Relaxed structures from a DFT study of an ordered monolayer of the carboxylic acid C13H10O2 (R-COOH → RCOO* + H*, R = biphenyl-4-yl, H* on a surface anion) on bare monoclinic WO3(001)

They can include metastable forms, forms that only their symmetry keeps from distorting, and reference structures, such as a clean host or a free molecule. Many lattices were held, and may come from another functional. Learned potentials proposed many of the starting structures, and made any amorphous part.

A slab (26 C, 20 H, 52 O and 16 W atoms), relaxed in rev-vdW-DF2 with the first 32 atoms held:
114
Lattice="5.1873 5.2081 0 -5.2289 5.2081 0 0 0 48" pbc="T T F"
O -1.098 1.441 1.007
O -0.805 6.32 1
O -2.29 4.812 2.746
O 2.88 4.854 2.699
W -1.08 6.256 2.661
W 4.048 6.331 2.661
O -4.856 5.127 2.781
O -2.564 7.489 2.782
O 0.109 2.528 3.24
O 0.368 5.108 3.168
O 2.628 7.508 3.171
O 0.051 7.768 3.194
W 1.564 3.659 3.407
W -3.744 3.763 3.408
O 4.067 5.947 4.964
O -1.424 6.228 4.976
O 1.916 3.687 5.095
O -3.694 4.072 5.104
W -1.072 1.102 6.664
O 0.459 2.131 6.727
O -2.209 2.538 6.728
O 0.05 4.708 6.725
W -1.014 6.202 6.665
O 0.395 7.387 6.666
O 2.626 5.152 7.223
O -2.19 7.699 7.233
O -0.018 9.959 7.222
W 1.601 3.622 7.293
W -3.709 3.694 7.293
O -2.533 5.107 7.284
O -0.984 1.367 8.868
O -0.675 6.237 8.857
O 1.193 3.593 9.01
O 1.509 8.457 8.999
O -2.032 4.61 10.648
O 3.125 4.644 10.561
W -1.04 6.201 10.595
W 4.227 6.15 10.59
O -2.573 7.255 10.616
O -4.628 5.125 10.65
O 0.543 5.16 11.13
O 2.663 7.215 11.094
O 0.014 7.753 11.114
O 0.069 2.498 11.18
W 1.568 3.604 11.152
W 1.605 8.748 11.158
O 4.23 5.817 12.763
O -1.35 6.161 12.8
O 1.985 3.541 12.868
O -3.495 3.862 12.891
O 0.068 4.55 14.547
W 4.302 6.023 14.517
W -0.98 6.173 14.529
O 0.601 7.163 14.484
O 0.655 1.912 14.61
O -1.94 2.43 14.654
O 2.677 5.089 14.944
O 0.078 9.709 14.927
W 1.599 3.543 15.03
O -2.003 7.673 15.043
W -3.465 3.468 15.056
O -2.48 5.053 15.105
O -0.863 0.925 16.788
O 1.306 3.526 16.764
O -0.596 6.053 16.776
O 1.611 8.332 16.771
H 0.936 2.362 17.576
H 3.588 3.665 17.605
H 1.403 7.074 17.561
C -0.009 5.778 17.85
C -0.262 0.823 17.883
H -2.524 4.826 17.944
O 0.757 1.58 18.23
O 1.141 6.314 18.203
C 3.805 3.918 18.644
C -1.922 4.484 18.785
C -0.583 4.88 18.872
C 4.52 5.085 18.94
H -2.466 7.425 19.431
C -1.871 8.307 19.677
H 1.642 8.652 19.711
C -2.487 3.698 19.784
C 0.19 4.452 19.963
H 1.242 4.734 20.022
C 4.831 5.387 20.276
H 0.233 1.067 20.503
C -1.734 3.284 20.901
H 1.143 7.016 20.864
C -0.375 3.66 20.953
H -2.396 6.012 21.044
C -1.647 8.65 21.027
C 4.358 4.583 21.301
H 0.258 3.326 21.778
C 1.596 7.085 21.855
C -2.366 2.55 22.021
C -2.605 6.527 21.983
C -2.25 7.879 22.135
H 4.592 4.851 22.333
H -0.006 5.985 22.784
H -3.459 4.771 22.892
C 0.948 6.494 22.94
C -3.202 5.822 23.029
C -1.795 2.572 23.309
C 2.711 3.292 23.37
H -0.852 3.095 23.481
H 2.937 4.35 23.506
C -3.46 6.451 24.249
C 1.512 6.554 24.216
C 2.114 2.587 24.414
C 2.746 7.186 24.392
H -3.93 5.895 25.064
H 0.994 6.103 25.067
H -1.985 2.027 25.384
H 1.909 3.097 25.359

A slab (26 C, 20 H, 52 O and 16 W atoms), relaxed in rev-vdW-DF2 with the first 32 atoms held:
114
Lattice="5.1873 5.2081 0 -5.2289 5.2081 0 0 0 48" pbc="T T F"
O -1.098 1.441 1.007
O -0.805 6.32 1
O -2.29 4.812 2.746
O 2.88 4.854 2.699
W -1.08 6.256 2.661
W 4.048 6.331 2.661
O -4.856 5.127 2.781
O -2.564 7.489 2.782
O 0.109 2.528 3.24
O 0.368 5.108 3.168
O 2.628 7.508 3.171
O 0.051 7.768 3.194
W 1.564 3.659 3.407
W -3.744 3.763 3.408
O 4.067 5.947 4.964
O -1.424 6.228 4.976
O 1.916 3.687 5.095
O -3.694 4.072 5.104
W -1.072 1.102 6.664
O 0.459 2.131 6.727
O -2.209 2.538 6.728
O 0.05 4.708 6.725
W -1.014 6.202 6.665
O 0.395 7.387 6.666
O 2.626 5.152 7.223
O -2.19 7.699 7.233
O -0.018 9.959 7.222
W 1.601 3.622 7.293
W -3.709 3.694 7.293
O -2.533 5.107 7.284
O -0.984 1.367 8.868
O -0.675 6.237 8.857
O 1.192 3.586 9.01
O 1.489 8.46 9.001
O 3.113 4.648 10.546
O -2.049 4.603 10.621
W -1.04 6.17 10.587
W 4.2 6.161 10.595
O -2.566 7.253 10.62
O -4.649 5.125 10.675
O 0.535 5.144 11.136
O 2.654 7.227 11.078
O 0.007 7.735 11.139
O 0.079 2.485 11.207
W 1.582 3.585 11.167
W 1.571 8.755 11.162
O 4.132 5.824 12.778
O -1.402 6.117 12.772
O 2.031 3.55 12.878
O -3.494 3.869 12.893
O 0.115 2.492 14.432
W -0.979 0.981 14.511
O 0.539 5.109 14.517
W -0.994 6.163 14.481
O 0.018 7.722 14.593
O 2.635 7.244 14.671
O -4.66 5.139 14.911
W 1.645 3.547 15.071
W -3.59 3.589 15.093
O -2.006 4.636 15.104
O 3.146 4.674 15.119
O -2.518 7.203 15.139
O -0.893 1.397 16.701
O 1.109 3.633 16.728
O 1.36 8.624 16.814
H 0.14 5.054 16.896
O -0.386 5.897 17.069
H -4.608 4.761 17.481
H -1.679 3.591 17.718
C -0.426 1.214 17.848
H -2.365 7.357 17.903
O -4.821 5.449 18.181
C 0.275 6.428 18.172
O 1.391 6.023 18.461
C -1.484 3.279 18.742
C -1.836 7.721 18.787
C -0.795 2.081 18.977
C -0.494 7.374 19
H 1.665 3.522 19.553
H -2.547 4.929 19.592
C 2.716 3.288 19.729
C -1.958 4.034 19.806
C 0.168 7.866 20.136
C -0.528 1.689 20.298
H 1.217 7.612 20.279
H 0.033 0.774 20.488
H 1.061 5.213 20.732
C 3.353 3.72 20.911
C -1.776 3.605 21.136
C -0.509 8.63 21.07
H -2.573 6.228 21.258
C -1.017 2.44 21.357
C 1.42 5.1 21.758
H 0.034 8.997 21.944
C 2.617 4.403 21.998
C -2.807 5.659 22.161
C -2.425 4.309 22.262
H -0.817 2.103 22.376
H -0.222 6.212 22.598
C 0.702 5.671 22.808
H 1.488 2.141 23.114
C -3.466 6.298 23.212
C 3.079 4.32 23.328
H -2.484 2.562 23.546
C -2.727 3.622 23.453
H -1.235 8.977 23.554
C 1.157 5.555 24.123
C 2.357 4.886 24.377
C -3.759 5.602 24.388
C -3.386 4.261 24.502
H 0.579 5.989 24.943
H -4.279 6.105 25.207
H -3.62 3.7 25.411
H 2.728 4.788 25.401

A slab (26 C, 20 H, 52 O and 16 W atoms), relaxed in rev-vdW-DF2 with the first 32 atoms held:
114
Lattice="5.1873 5.2081 0 -5.2289 5.2081 0 0 0 48" pbc="T T F"
O -1.098 1.441 1.007
O -0.805 6.32 1
O -2.29 4.812 2.746
O 2.88 4.854 2.699
W -1.08 6.256 2.661
W 4.048 6.331 2.661
O -4.856 5.127 2.781
O -2.564 7.489 2.782
O 0.109 2.528 3.24
O 0.368 5.108 3.168
O 2.628 7.508 3.171
O 0.051 7.768 3.194
W 1.564 3.659 3.407
W -3.744 3.763 3.408
O 4.067 5.947 4.964
O -1.424 6.228 4.976
O 1.916 3.687 5.095
O -3.694 4.072 5.104
W -1.072 1.102 6.664
O 0.459 2.131 6.727
O -2.209 2.538 6.728
O 0.05 4.708 6.725
W -1.014 6.202 6.665
O 0.395 7.387 6.666
O 2.626 5.152 7.223
O -2.19 7.699 7.233
O -0.018 9.959 7.222
W 1.601 3.622 7.293
W -3.709 3.694 7.293
O -2.533 5.107 7.284
O -0.984 1.367 8.868
O -0.675 6.237 8.857
O 1.203 3.578 9.012
O 1.494 8.478 9.004
O 3.131 4.639 10.555
W -1.013 6.176 10.599
W 4.177 6.179 10.597
O -2.567 7.238 10.647
O -2.038 4.607 10.662
O -4.646 5.147 10.709
O 2.637 7.227 11.049
O 0.561 5.151 11.107
O 0.001 7.755 11.104
O 0.067 2.503 11.2
W 1.589 3.571 11.16
W 1.567 8.785 11.159
O 4.114 5.878 12.783
O -1.286 6.132 12.802
O 2.013 3.558 12.877
O -3.518 3.81 12.904
O 0.648 1.906 14.545
O 0.094 4.5 14.545
W -0.944 6.047 14.533
W 4.254 6.113 14.53
O 0.595 7.134 14.592
O -1.987 2.452 14.755
O 0.022 9.731 14.891
O -2.517 5.053 15.042
O 2.673 5.078 15.038
W 1.703 3.479 15.057
O -1.98 7.622 15.06
W 1.606 8.714 15.085
O -0.762 1.006 16.807
O 1.31 3.391 16.769
O -0.666 5.828 16.801
O 1.505 8.496 16.823
H 1.257 2.04 17.471
H 1.044 7.367 17.638
H -1.574 3.511 17.704
C -0.053 0.657 17.785
H 2.717 4.729 17.928
C -0.151 5.817 17.94
O 1.119 1.201 18.048
O 0.809 6.632 18.323
C -1.331 3.753 18.737
C 3.374 4.401 18.732
C 4.688 4.877 18.78
C -0.581 4.9 19.018
H 2.788 7.283 19.535
H 1.847 3.262 19.696
C 2.894 3.564 19.733
C -1.777 2.939 19.775
H -3.842 4.786 19.837
C 0.307 9.662 19.817
C -0.245 5.193 20.351
H 0.364 6.068 20.573
C -1.516 8.381 20.811
C -0.173 8.816 20.807
H 1.376 1.734 20.906
C -1.499 3.256 21.12
H 2.936 5.829 21.099
C -0.701 4.385 21.381
H 0.514 8.493 21.592
C -3.325 6.976 21.861
C -2.076 7.623 21.954
C 2.771 6.317 22.062
C -2.056 2.457 22.234
H -0.432 4.641 22.408
H 0.341 0.685 22.873
H 1.965 4.532 22.961
C -3.911 6.375 22.973
C 2.227 5.58 23.115
C -1.418 7.602 23.2
H -0.453 8.099 23.321
C -2.262 3.04 23.499
H -2.026 4.094 23.655
C -3.258 6.394 24.209
C -2.001 6.996 24.311
C 2.03 6.172 24.365
C 2.382 7.511 24.551
H -3.726 5.935 25.084
H 1.605 5.591 25.186
H -1.475 7.011 25.269
H 2.227 7.991 25.521

A slab (13 C, 10 H, 50 O and 16 W atoms), relaxed in rev-vdW-DF2 with the first 32 atoms held:
89
Lattice="5.1873 5.2081 0 -5.2289 5.2081 0 0 0 48" pbc="T T F"
O -1.098 1.441 1.007
O -0.805 6.32 1
O -2.29 4.812 2.746
O 2.88 4.854 2.699
W -1.08 6.256 2.661
W 4.048 6.331 2.661
O -4.856 5.127 2.781
O -2.564 7.489 2.782
O 0.109 2.528 3.24
O 0.368 5.108 3.168
O 2.628 7.508 3.171
O 0.051 7.768 3.194
W 1.564 3.659 3.407
W -3.744 3.763 3.408
O 4.067 5.947 4.964
O -1.424 6.228 4.976
O 1.916 3.687 5.095
O -3.694 4.072 5.104
W -1.072 1.102 6.664
O 0.459 2.131 6.727
O -2.209 2.538 6.728
O 0.05 4.708 6.725
W -1.014 6.202 6.665
O 0.395 7.387 6.666
O 2.626 5.152 7.223
O -2.19 7.699 7.233
O -0.018 9.959 7.222
W 1.601 3.622 7.293
W -3.709 3.694 7.293
O -2.533 5.107 7.284
O -0.984 1.367 8.868
O -0.675 6.237 8.857
O 1.203 3.584 9.012
O 1.525 8.426 8.994
W -0.918 0.917 10.574
O -2.023 4.598 10.623
O 3.125 4.65 10.568
O -4.607 5.097 10.575
W -1.033 6.185 10.596
O -2.549 7.265 10.651
O 0.538 5.146 11.134
O 0.041 7.729 11.127
O 0.102 2.461 11.209
W 1.585 3.602 11.195
O 2.71 7.209 11.156
W 1.631 8.717 11.151
O 4.352 5.652 12.728
O -1.378 6.12 12.803
O 1.978 3.599 12.912
O -3.513 3.912 12.873
W 4.319 6.044 14.434
W -1.096 6.225 14.548
O 2.738 7.17 14.473
O 0.067 7.711 14.503
O 0.483 5.104 14.631
O 0.097 2.41 14.661
O -2.048 4.615 15.038
W 1.681 8.627 15.027
O -4.677 5.032 15.085
O -2.559 7.283 15.05
W 1.552 3.665 15.194
O 3.137 4.742 15.22
O 1.638 8.244 16.732
O -0.72 6.371 16.759
O 1.207 3.67 16.879
H -2.928 5.274 17.072
C -1.07 6.967 17.816
C -3.269 5.885 17.899
H 0.593 7.912 17.854
H -0.037 10.229 17.957
H 3.221 5.703 18.097
C -4.553 5.759 18.396
O -0.245 7.8 18.422
C -2.372 6.798 18.459
H 0.969 5.319 18.964
C 3.02 5.921 19.149
C 0.24 1.337 19.479
C 1.73 5.724 19.634
C -2.776 7.572 19.562
C -1.14 1.189 19.987
H -2.091 8.301 19.997
C 1.161 2.236 20.056
H 0.847 2.882 20.879
C 1.427 6.021 20.965
C -1.461 1.479 21.326
H 0.411 5.877 21.342
C 2.43 6.506 21.807
H -0.681 1.819 22.009
H 2.205 6.733 22.852

A slab (13 C, 10 H, 50 O and 16 W atoms), relaxed in rev-vdW-DF2 with the first 32 atoms held:
89
Lattice="5.1873 5.2081 0 -5.2289 5.2081 0 0 0 48" pbc="T T F"
O -1.098 1.441 1.007
O -0.805 6.32 1
O -2.29 4.812 2.746
O 2.88 4.854 2.699
W -1.08 6.256 2.661
W 4.048 6.331 2.661
O -4.856 5.127 2.781
O -2.564 7.489 2.782
O 0.109 2.528 3.24
O 0.368 5.108 3.168
O 2.628 7.508 3.171
O 0.051 7.768 3.194
W 1.564 3.659 3.407
W -3.744 3.763 3.408
O 4.067 5.947 4.964
O -1.424 6.228 4.976
O 1.916 3.687 5.095
O -3.694 4.072 5.104
W -1.072 1.102 6.664
O 0.459 2.131 6.727
O -2.209 2.538 6.728
O 0.05 4.708 6.725
W -1.014 6.202 6.665
O 0.395 7.387 6.666
O 2.626 5.152 7.223
O -2.19 7.699 7.233
O -0.018 9.959 7.222
W 1.601 3.622 7.293
W -3.709 3.694 7.293
O -2.533 5.107 7.284
O -0.984 1.367 8.868
O -0.675 6.237 8.857
O 1.195 3.602 9.011
O 1.504 8.443 8.999
W -0.941 0.953 10.594
O -2.056 4.607 10.62
O 3.111 4.672 10.578
O -4.635 5.111 10.629
W -1.066 6.188 10.576
O -2.568 7.28 10.607
O 2.684 7.229 11.145
O 0.011 7.73 11.138
O 0.088 2.487 11.202
W 1.577 3.626 11.184
O 0.512 5.157 11.153
W 1.588 8.731 11.175
O -1.474 6.12 12.74
O 4.297 5.755 12.794
O 2.001 3.581 12.893
O -3.542 3.898 12.902
W -1.052 6.132 14.437
W -0.833 0.851 14.534
O -2.006 2.397 14.498
O 0.498 7.187 14.507
O 0.644 1.995 14.602
O 0.115 4.635 14.644
O 2.777 5.06 15.052
O -2.026 7.583 15.138
W 1.704 8.608 15.091
O 0.156 9.772 15.065
W 1.642 3.578 15.168
O -2.39 4.979 15.177
O -0.886 1.313 16.697
H -3.746 5.846 16.833
O 1.725 8.166 16.779
O 1.318 3.559 16.861
C -0.741 1.53 17.921
H -1.658 5.146 17.944
C -3.665 5.899 17.915
H 2.748 7.611 17.98
C -2.487 5.535 18.542
O -1.698 2.131 18.615
C 0.467 1.147 18.658
H 0.17 5.876 18.968
C 0.135 5.391 19.946
C -2.362 5.612 19.941
H 2.273 5.149 20.028
C 0.578 1.252 20.054
C 1.326 4.989 20.548
H -0.256 1.647 20.638
C -1.101 5.204 20.593
C -3.466 6.087 20.68
C 1.307 4.393 21.811
H -3.379 6.197 21.763
C -1.105 4.598 21.862
H 2.241 4.075 22.281
H -2.055 4.41 22.367
C 0.088 4.198 22.464
H 0.063 3.723 23.448

A slab (13 C, 10 H, 50 O and 16 W atoms), relaxed in rev-vdW-DF2 with the first 32 atoms held:
89
Lattice="5.1873 5.2081 0 -5.2289 5.2081 0 0 0 48" pbc="T T F"
O -1.098 1.441 1.007
O -0.805 6.32 1
O -2.29 4.812 2.746
O 2.88 4.854 2.699
W -1.08 6.256 2.661
W 4.048 6.331 2.661
O -4.856 5.127 2.781
O -2.564 7.489 2.782
O 0.109 2.528 3.24
O 0.368 5.108 3.168
O 2.628 7.508 3.171
O 0.051 7.768 3.194
W 1.564 3.659 3.407
W -3.744 3.763 3.408
O 4.067 5.947 4.964
O -1.424 6.228 4.976
O 1.916 3.687 5.095
O -3.694 4.072 5.104
W -1.072 1.102 6.664
O 0.459 2.131 6.727
O -2.209 2.538 6.728
O 0.05 4.708 6.725
W -1.014 6.202 6.665
O 0.395 7.387 6.666
O 2.626 5.152 7.223
O -2.19 7.699 7.233
O -0.018 9.959 7.222
W 1.601 3.622 7.293
W -3.709 3.694 7.293
O -2.533 5.107 7.284
O -0.984 1.367 8.868
O -0.675 6.237 8.857
O 1.204 3.585 9.013
O 1.531 8.429 8.995
W -0.917 0.918 10.575
O -2.019 4.602 10.637
O 3.126 4.651 10.573
O -4.604 5.101 10.574
W -1.031 6.196 10.596
O -2.551 7.265 10.651
O 0.541 5.151 11.134
O 0.042 7.737 11.115
O 0.099 2.465 11.204
W 1.582 3.606 11.195
O 2.71 7.211 11.161
W 1.637 8.722 11.152
O 4.368 5.654 12.728
O -1.351 6.14 12.811
O 1.969 3.59 12.913
O -3.526 3.914 12.876
W 4.373 5.979 14.448
O 0.565 7.232 14.433
O -1.925 2.37 14.472
W -1.003 6.194 14.546
O 0.146 4.638 14.655
O 0.596 1.961 14.788
W -3.406 3.397 15.017
O -2.418 4.997 15.079
O 2.816 5.116 15.12
O -2.043 7.671 15.052
O 0.157 9.763 15.097
W 1.613 3.598 15.205
O 1.813 8.17 16.711
O -0.598 6.237 16.761
O 1.368 3.604 16.906
H -2.737 5.012 17.327
C -0.921 6.874 17.804
H 0.746 7.832 17.772
C -3.084 5.731 18.061
H 3.425 5.601 18.211
H 0.157 10.069 18.238
O -0.09 7.737 18.353
C -2.204 6.728 18.492
C -4.368 5.658 18.573
H 1.143 5.349 19.049
C 3.197 5.943 19.224
C 0.412 1.369 19.54
C -2.611 7.616 19.504
C 1.892 5.818 19.691
H -1.935 8.4 19.846
C -0.98 1.297 20.029
C 1.328 2.331 20.013
H 1.011 3.069 20.752
C 1.555 6.279 20.966
C -1.335 1.753 21.312
H 0.526 6.197 21.326
C 2.54 6.854 21.772
H -0.57 2.168 21.97
H 2.288 7.213 22.772

A slab (48 O and 16 W atoms), relaxed in rev-vdW-DF2 with the first 32 atoms held:
64
Lattice="5.1873 5.2081 0 -5.2289 5.2081 0 0 0 48" pbc="T T F"
O -1.098 1.441 1.007
O -0.805 6.32 1
O -2.29 4.812 2.746
O 2.88 4.854 2.699
W -1.08 6.256 2.661
W 4.048 6.331 2.661
O -4.856 5.127 2.781
O -2.564 7.489 2.782
O 0.109 2.528 3.24
O 0.368 5.108 3.168
O 2.628 7.508 3.171
O 0.051 7.768 3.194
W 1.564 3.659 3.407
W -3.744 3.763 3.408
O 4.067 5.947 4.964
O -1.424 6.228 4.976
O 1.916 3.687 5.095
O -3.694 4.072 5.104
W -1.072 1.102 6.664
O 0.459 2.131 6.727
O -2.209 2.538 6.728
O 0.05 4.708 6.725
W -1.014 6.202 6.665
O 0.395 7.387 6.666
O 2.626 5.152 7.223
O -2.19 7.699 7.233
O -0.018 9.959 7.222
W 1.601 3.622 7.293
W -3.709 3.694 7.293
O -2.533 5.107 7.284
O -0.984 1.367 8.868
O -0.675 6.237 8.857
O 1.204 3.584 9.014
O 1.504 8.459 9.003
O -2.048 4.611 10.648
O 3.112 4.657 10.578
W -1.036 6.183 10.584
W 4.229 6.154 10.583
O -4.64 5.112 10.661
O -2.554 7.267 10.652
O 0.531 5.146 11.135
O 2.684 7.227 11.13
O 0.023 7.728 11.145
O 0.086 2.474 11.212
W 1.581 3.598 11.201
W 1.596 8.744 11.201
O 4.219 5.742 12.768
O -1.382 6.101 12.774
O 1.968 3.579 12.922
O -3.523 3.871 12.932
W 4.231 6.102 14.481
W -1.059 6.173 14.492
O 0.134 2.4 14.651
O 0.461 5.064 14.719
O 2.738 7.246 14.723
O 0.076 7.643 14.705
O -4.741 5.061 15.122
O -2.481 7.248 15.13
W 1.59 3.582 15.243
O -2.058 4.689 15.182
O 3.107 4.729 15.208
W 1.62 8.736 15.246
O 1.253 3.564 16.922
O 1.543 8.442 16.931
